Relaxed structures from a DFT study of S substituting for Ni at the (111) twin boundary in MnP-type NiSi

They can include metastable forms and reference structures, such as a clean host or a free molecule. Learned potentials proposed many of the starting structures, and made any amorphous part.

A bicrystal and its third vector (Ni119SSi120), relaxed in r2SCAN:
240
Lattice="10.3848 6.2326 0 -7.9396 6.2326 0 0 0 25.5009" pbc="T T T"
Ni 0.103 1.308 0
Ni -0.787 5.008 0
Ni 5.325 5.008 0
Ni -1.723 7.545 0
Ni 4.385 7.543 0
Ni 3.485 11.244 0
Si -4.017 7.241 1.133
Si 2.084 7.24 1.132
Si 8.195 7.242 1.135
Ni 2.187 2.547 1.295
Si -0.029 3.239 1.301
Si -2.473 4.264 1.335
Si 3.634 4.258 1.33
Ni 0.354 8.781 1.299
Ni 6.465 8.785 1.3
Si -1.858 9.475 1.305
Si 4.247 9.475 1.297
Si 1.799 10.492 1.333
Ni -4.695 5.038 1.535
Ni 1.413 5.036 1.531
Ni 7.519 5.039 1.552
Si -6.434 6.578 1.65
Si -0.327 6.577 1.653
Si 5.784 6.58 1.65
Ni -2.547 6.245 2.489
Ni 3.561 6.245 2.479
Ni 9.668 6.242 2.488
Ni -1.691 2.526 2.762
Ni -3.521 8.756 2.761
Ni 2.584 8.757 2.755
Si 2.143 2.168 3.495
Si 0.31 8.408 3.502
Si 6.424 8.404 3.503
Ni 0.434 3.692 3.666
Ni -1.401 9.926 3.68
Ni 4.711 9.925 3.659
Si -4.283 5.474 3.799
Si 1.821 5.48 3.791
Si 7.933 5.477 3.811
Si -1.815 4.499 3.894
Si 4.289 4.501 3.879
Si 2.458 10.725 3.89
Ni -6.516 6.236 3.998
Ni -0.408 6.243 4.004
Ni 5.705 6.24 3.997
Si -0.297 1.533 4.249
Si 3.98 7.765 4.237
Si -2.13 7.764 4.258
Ni -4.384 7.473 4.984
Ni 1.72 7.477 4.986
Ni 7.835 7.477 4.995
Ni -3.533 3.74 5.243
Ni 2.57 3.737 5.224
Ni 0.74 9.968 5.247
Si 4.586 9.661 5.942
Si 0.311 3.44 5.954
Si -1.515 9.667 5.967
Ni -1.396 4.97 6.187
Ni 4.717 4.965 6.164
Ni 2.881 11.19 6.175
Si -6.109 6.722 6.304
Si -0.003 6.734 6.318
Si 6.11 6.728 6.312
Si -3.647 5.73 6.399
Si 2.455 5.724 6.373
Si 8.57 5.729 6.403
Ni -0.421 1.266 6.539
Ni 3.854 7.495 6.517
Ni -2.262 7.499 6.557
Si 3.974 2.802 6.726
Si -2.124 2.799 6.756
Si 2.147 9.019 6.758
Ni 6.004 8.73 7.447
Ni 1.711 2.486 7.459
Ni -0.111 8.716 7.478
Ni -5.365 4.967 7.711
Ni 0.729 4.984 7.723
Ni 6.849 4.978 7.731
Si -1.516 4.698 8.484
Si 4.594 4.687 8.463
Si 2.762 10.915 8.464
Ni -3.249 6.212 8.735
Ni 2.865 6.228 8.652
Ni 8.982 6.215 8.716
Si -0.001 1.74 8.831
Si -1.826 7.968 8.843
Si 4.291 7.962 8.798
Si -5.502 6.961 8.863
Si 0.632 6.975 8.922
Si 6.754 6.995 8.88
Ni -2.238 2.537 9.041
Ni 3.846 2.513 8.996
Ni 2.026 8.758 9.05
Si -3.968 4.034 9.221
Si 2.155 4.059 9.191
Si 0.312 10.279 9.225
Ni -0.122 3.708 9.988
Ni 5.969 3.711 9.996
Ni 4.146 9.912 9.958
Ni -7.227 6.207 10.224
Ni 5.027 6.23 10.17
Ni -1.112 6.223 10.252
Si 2.791 6.01 10.964
Si -3.344 5.826 11.082
Si 8.889 5.897 11.071
Ni -5.114 7.343 11.1
Ni 1.024 7.444 11.187
Ni 7.151 7.44 11.15
Si 4.354 2.714 11.256
Si 0.635 1.948 11.414
Si -1.804 2.996 11.436
Ni -4.042 3.645 11.434
Ni 2.07 3.702 11.407
Si -1.166 8.207 11.434
Si 4.898 8.151 11.41
Si 2.476 9.263 11.421
Ni 0.277 9.925 11.433
Si -5.784 5.18 11.612
Si 0.358 5.245 11.616
Si 6.516 5.274 11.597
Ni 2.327 11.174 12.75
Ni -1.067 1.228 12.75
S 3.751 4.292 12.75
Ni -1.943 4.91 12.75
Ni -2.851 7.368 12.75
Ni 3.171 7.52 12.75
Si -5.783 5.18 13.889
Si 0.36 5.245 13.886
Si 6.518 5.273 13.904
Si 0.636 1.947 14.086
Si -1.804 2.995 14.065
Ni -4.042 3.643 14.066
Ni 2.071 3.7 14.094
Si -1.165 8.205 14.067
Si 4.899 8.15 14.089
Si 2.477 9.263 14.079
Ni 0.277 9.924 14.068
Si 4.355 2.714 14.245
Ni 1.025 7.444 14.314
Si -3.343 5.825 14.419
Si 8.891 5.897 14.429
Ni -5.113 7.342 14.401
Ni 7.152 7.439 14.351
Si 2.792 6.01 14.537
Ni -7.226 6.207 15.278
Ni -1.111 6.222 15.25
Ni 5.027 6.229 15.331
Ni -0.121 3.707 15.512
Ni 5.97 3.711 15.505
Ni 4.147 9.911 15.543
Si -3.967 4.033 16.279
Si 2.156 4.059 16.31
Si 0.313 10.278 16.275
Ni 2.027 8.758 16.449
Ni -2.237 2.537 16.458
Ni 3.847 2.512 16.505
Si -5.501 6.961 16.638
Si 0.633 6.975 16.579
Si 6.755 6.995 16.621
Si -0.001 1.739 16.67
Si -1.826 7.967 16.658
Si 4.291 7.962 16.703
Ni -3.249 6.211 16.766
Ni 2.865 6.228 16.85
Ni 8.982 6.214 16.785
Si -1.515 4.696 17.017
Si 4.595 4.687 17.038
Si 2.763 10.914 17.036
Ni -5.364 4.966 17.79
Ni 0.731 4.984 17.779
Ni 6.85 4.978 17.769
Ni 1.711 2.485 18.042
Ni -0.11 8.716 18.023
Ni 6.005 8.73 18.053
Si -2.123 2.799 18.744
Si 2.147 9.018 18.743
Si 3.974 2.802 18.775
Ni -2.262 7.498 18.945
Ni -0.42 1.265 18.962
Ni 3.854 7.495 18.983
Si -3.647 5.73 19.101
Si 2.455 5.725 19.127
Si 8.57 5.729 19.098
Si -6.109 6.722 19.196
Si -0.003 6.734 19.183
Si 6.11 6.728 19.188
Ni -1.396 4.97 19.313
Ni 4.717 4.965 19.336
Ni 2.881 11.19 19.325
Si 0.311 3.439 19.547
Si -1.515 9.666 19.534
Si 4.586 9.661 19.559
Ni -3.532 3.74 20.257
Ni 2.57 3.737 20.277
Ni 0.741 9.968 20.253
Ni -4.384 7.472 20.518
Ni 1.719 7.476 20.515
Ni 7.834 7.477 20.505
Si -2.131 7.765 21.243
Si -0.297 1.533 21.252
Si 3.98 7.765 21.263
Ni -6.516 6.236 21.502
Ni -0.408 6.243 21.495
Ni 5.705 6.24 21.503
Si -1.815 4.499 21.607
Si 4.29 4.501 21.622
Si 2.459 10.725 21.611
Si -4.283 5.474 21.702
Si 1.821 5.48 21.71
Si 7.934 5.476 21.69
Ni 0.433 3.692 21.835
Ni -1.401 9.926 21.821
Ni 4.712 9.925 21.844
Si 2.142 2.168 22.006
Si 0.31 8.408 22
Si 6.424 8.404 21.998
Ni -1.692 2.526 22.739
Ni -3.521 8.756 22.739
Ni 2.584 8.757 22.746
Ni -2.546 6.245 23.012
Ni 3.561 6.245 23.022
Ni 9.668 6.242 23.013
Si -0.327 6.577 23.847
Si 5.784 6.58 23.85
Ni 7.519 5.039 23.949
Si -6.434 6.578 23.85
Ni -4.695 5.038 23.966
Ni 1.413 5.036 23.97
Ni 2.187 2.547 24.206
Si -0.029 3.239 24.2
Si -2.473 4.264 24.166
Si 3.634 4.258 24.171
Ni 0.354 8.781 24.202
Ni 6.465 8.785 24.201
Si -1.858 9.475 24.196
Si 4.247 9.475 24.204
Si 1.799 10.492 24.168
Si -4.017 7.241 24.368
Si 2.084 7.24 24.369
Si 8.195 7.242 24.366

A bicrystal and its third vector (Ni39SSi40), relaxed in r2SCAN:
80
Lattice="6.1081 0 0 -1.8314 6.2326 -0.0001 0.0001 -0.0004 25.7069" pbc="T T T"
Ni 0.118 1.316 0.001
Ni -0.778 5.015 0.001
Si 3.929 1.012 1.134
Ni 2.197 2.553 1.298
Si -0.02 3.246 1.304
Si 3.64 4.265 1.333
Ni 1.419 5.043 1.549
Si 1.513 0.352 1.655
Ni 5.399 0.016 2.488
Ni 4.424 2.53 2.761
Si 2.147 2.181 3.5
Ni 0.435 3.703 3.676
Si 1.829 5.484 3.805
Si 4.296 4.503 3.894
Ni 1.428 0.014 4.003
Si -0.293 1.539 4.253
Ni 3.558 1.251 4.991
Ni 2.576 3.743 5.239
Si 0.315 3.445 5.962
Ni -1.394 4.972 6.193
Si 1.832 0.505 6.314
Si 2.458 5.736 6.389
Ni 5.687 1.278 6.546
Si 3.979 2.806 6.748
Ni 1.719 2.497 7.466
Ni 0.74 4.978 7.735
Si 4.607 4.691 8.503
Ni 2.869 6.228 8.679
Si 0.012 1.758 8.846
Si 2.44 0.742 8.876
Ni 3.851 2.519 9.024
Si 2.144 4.046 9.226
Ni -0.142 3.707 10.066
Ni 0.711 0.006 10.227
Si 2.751 5.967 10.99
Ni 2.804 1.172 11.121
Si 4.335 2.771 11.317
Si 0.62 1.922 11.531
Ni 2.067 3.69 11.451
Si 0.367 5.274 11.685
Ni 4.996 1.185 12.854
S 3.693 4.3 12.855
Si 0.367 5.274 14.024
Si 0.619 1.921 14.179
Ni 2.066 3.69 14.258
Si 4.335 2.771 14.392
Ni 2.804 1.172 14.589
Si 2.752 5.967 14.718
Ni 0.712 0.006 15.484
Ni -0.142 3.707 15.643
Si 2.144 4.046 16.483
Ni 3.852 2.519 16.685
Si 2.441 0.743 16.834
Si 0.012 1.758 16.863
Ni 2.869 6.228 17.03
Si 4.607 4.69 17.206
Ni 0.74 4.978 17.975
Ni 1.719 2.497 18.243
Si 3.979 2.806 18.961
Ni 5.687 1.278 19.163
Si 2.459 5.735 19.32
Si 1.832 0.504 19.396
Ni -1.393 4.972 19.517
Si 0.316 3.445 19.748
Ni 2.577 3.743 20.471
Ni 3.559 1.251 20.719
Si -0.292 1.539 21.457
Ni 1.428 0.014 21.706
Si 4.296 4.503 21.816
Si 1.83 5.484 21.904
Ni 0.435 3.702 22.033
Si 2.148 2.181 22.209
Ni 4.425 2.53 22.948
Ni 5.4 0.015 23.221
Si 1.514 0.351 24.055
Ni 1.419 5.042 24.161
Ni 2.197 2.552 24.412
Si -0.019 3.245 24.406
Si 3.641 4.264 24.376
Si 3.929 1.012 24.576
